Relaxed structures from a DFT study of these cases:
- Al in place of one Mo atom in the top plane of the Mo(111) surface
- Al in place of one Mo atom 0.7 Å below the Mo(111) surface
- Al in place of one Mo atom 2.5 Å below the Mo(111) surface
- Al in place of one Mo atom 5.2 Å below the Mo(111) surface

They can include metastable forms, forms that only their symmetry keeps from distorting, and reference structures, such as a clean host or a free molecule. Many lattices were held, and may come from another functional. Learned potentials proposed many of the starting structures, and made any amorphous part.

A slab (36 Mo atoms), relaxed in rev-vdW-DF2 with the first 9 atoms held:
36
Lattice="7.7127 0 0 -3.8564 6.6794 0 0 0 23.5" pbc="T T F"
Mo 2.571 0 5.5
Mo -1.286 2.227 5.5
Mo 2.571 4.453 5.5
Mo 5.142 0 6.409
Mo 1.286 2.227 6.409
Mo -2.571 4.453 6.409
Mo 0 0 7.318
Mo 3.856 2.227 7.318
Mo 0 4.453 7.318
Mo 2.571 0 8.073
Mo -1.285 2.226 8.073
Mo 2.571 4.453 8.073
Mo 5.142 0 9.047
Mo 1.285 2.227 9.047
Mo -2.571 4.453 9.047
Mo 0 0 9.958
Mo 3.856 2.227 9.958
Mo 0 4.453 9.958
Mo 2.571 0 10.884
Mo -1.285 2.226 10.884
Mo 2.571 4.453 10.884
Mo 5.142 0 11.804
Mo 1.285 2.227 11.804
Mo -2.571 4.453 11.804
Mo 0 0 12.704
Mo 3.856 2.227 12.704
Mo 0 4.453 12.704
Mo 2.571 0 13.695
Mo -1.286 2.227 13.695
Mo 2.571 4.453 13.695
Mo 5.142 0 14.427
Mo 1.285 2.227 14.427
Mo -2.571 4.453 14.427
Mo 0 0 15.154
Mo 3.856 2.227 15.154
Mo 0 4.453 15.155

A slab (1 Al and 35 Mo atoms), relaxed in rev-vdW-DF2 with the first 9 atoms held:
36
Lattice="7.7127 0 0 -3.8564 6.6794 0 0 0 23.5" pbc="T T F"
Mo 2.571 0 5.5
Mo -1.286 2.227 5.5
Mo 2.571 4.453 5.5
Mo 5.142 0 6.409
Mo 1.286 2.227 6.409
Mo -2.571 4.453 6.409
Mo 0 0 7.318
Mo 3.856 2.227 7.318
Mo 0 4.453 7.318
Mo 2.573 0.004 8.082
Mo 6.423 2.226 8.082
Mo 2.573 4.449 8.082
Mo 5.14 0.004 9.058
Mo 1.29 2.226 9.058
Mo 5.14 4.449 9.058
Mo 0 0 9.958
Mo 3.856 2.226 9.974
Mo 0 4.453 9.958
Mo -1.276 2.226 10.896
Mo 2.566 4.461 10.896
Mo -1.29 6.671 10.896
Mo 1.266 2.226 11.808
Mo -2.561 4.469 11.808
Mo 1.295 6.662 11.808
Mo 0 0 12.716
Mo 3.856 2.226 12.652
Mo 0 4.453 12.717
Mo 2.605 0.059 13.665
Mo 6.359 2.226 13.665
Mo 2.605 4.393 13.665
Mo 1.24 2.226 14.426
Mo -2.549 4.491 14.426
Mo 1.308 6.64 14.426
Mo 0 0 15.157
Mo 0 4.453 15.157
Al 3.856 2.225 15.307

A slab (1 Al and 35 Mo atoms), relaxed in rev-vdW-DF2 with the first 9 atoms held:
36
Lattice="7.7127 0 0 -3.8564 6.6794 0 0 0 23.5" pbc="T T F"
Mo 2.571 0 5.5
Mo -1.286 2.227 5.5
Mo 2.571 4.453 5.5
Mo 5.142 0 6.409
Mo 1.286 2.227 6.409
Mo -2.571 4.453 6.409
Mo 0 0 7.318
Mo 3.856 2.227 7.318
Mo 0 4.453 7.318
Mo 2.575 0 8.072
Mo 6.425 2.223 8.072
Mo 2.569 4.457 8.072
Mo 5.142 0 9.071
Mo 1.286 2.227 9.054
Mo -2.571 4.453 9.054
Mo 0.014 0 9.954
Mo 3.85 2.238 9.954
Mo -0.007 4.441 9.954
Mo 2.56 0 10.889
Mo -1.279 2.237 10.89
Mo 2.577 4.443 10.889
Mo 5.142 0 11.727
Mo 1.286 2.227 11.806
Mo -2.571 4.453 11.806
Mo 7.667 0 12.71
Mo 3.88 2.186 12.71
Mo 0.024 4.493 12.71
Mo 2.541 0 13.696
Mo -1.27 2.253 13.696
Mo 2.587 4.427 13.696
Mo 1.286 2.226 14.444
Mo -2.571 4.453 14.444
Al 5.142 0 14.508
Mo 3.819 2.292 15.15
Mo 0.076 0 15.15
Mo -0.037 4.387 15.15

A slab (1 Al and 35 Mo atoms), relaxed in rev-vdW-DF2 with the first 9 atoms held:
36
Lattice="7.7127 0 0 -3.8564 6.6794 0 0 0 23.5" pbc="T T F"
Mo 2.571 0 5.5
Mo -1.286 2.227 5.5
Mo 2.571 4.453 5.5
Mo 5.142 0 6.409
Mo 1.286 2.227 6.409
Mo -2.571 4.453 6.409
Mo 0 0 7.318
Mo 3.856 2.227 7.318
Mo 0 4.453 7.318
Mo 2.571 0 8.073
Mo -1.286 2.226 8.073
Mo 2.571 4.453 8.073
Mo 5.146 0.007 9.056
Mo 1.29 2.219 9.056
Mo 5.133 4.453 9.056
Mo 0 0 9.952
Mo 3.856 2.227 9.952
Mo 0 4.453 9.951
Mo -1.275 2.245 10.909
Mo 2.549 4.453 10.909
Mo -1.275 6.661 10.909
Mo 5.159 0.029 11.786
Mo 1.302 2.198 11.787
Mo 5.108 4.453 11.786
Al 0 4.453 12.646
Mo 0 0 12.7
Mo 3.856 2.227 12.701
Mo 2.568 0.006 13.728
Mo 6.424 2.221 13.728
Mo 2.577 4.453 13.728
Mo 1.265 2.262 14.405
Mo -2.53 4.453 14.406
Mo 1.265 6.644 14.406
Mo 0 0 15.135
Mo 3.856 2.226 15.136
Mo 0 4.453 15.237

A slab (1 Al and 35 Mo atoms), relaxed in rev-vdW-DF2 with the first 9 atoms held:
36
Lattice="7.7127 0 0 -3.8564 6.6794 0 0 0 23.5" pbc="T T F"
Mo 2.571 0 5.5
Mo -1.286 2.227 5.5
Mo 2.571 4.453 5.5
Mo 5.142 0 6.409
Mo 1.286 2.227 6.409
Mo -2.571 4.453 6.409
Mo 0 0 7.318
Mo 3.856 2.227 7.318
Mo 0 4.453 7.318
Mo 2.577 0.011 8.097
Mo 6.415 2.226 8.097
Mo 2.577 4.442 8.097
Mo 1.273 2.226 9.024
Mo -2.565 4.464 9.024
Mo 1.292 6.669 9.024
Mo 0 0 9.964
Al 3.856 2.226 10.011
Mo 0 4.453 9.964
Mo -1.245 2.226 10.886
Mo 2.551 4.488 10.886
Mo -1.306 6.644 10.886
Mo 5.128 0.024 11.784
Mo 1.314 2.226 11.784
Mo 5.128 4.428 11.784
Mo 0 0 12.705
Mo 3.856 2.226 12.726
Mo 0 4.453 12.705
Mo -1.283 2.226 13.672
Mo 2.57 4.455 13.671
Mo -1.286 6.678 13.671
Mo 1.283 2.226 14.423
Mo -2.57 4.455 14.423
Mo 1.287 6.677 14.424
Mo 0 0 15.158
Mo 3.856 2.226 15.171
Mo 0 4.453 15.158
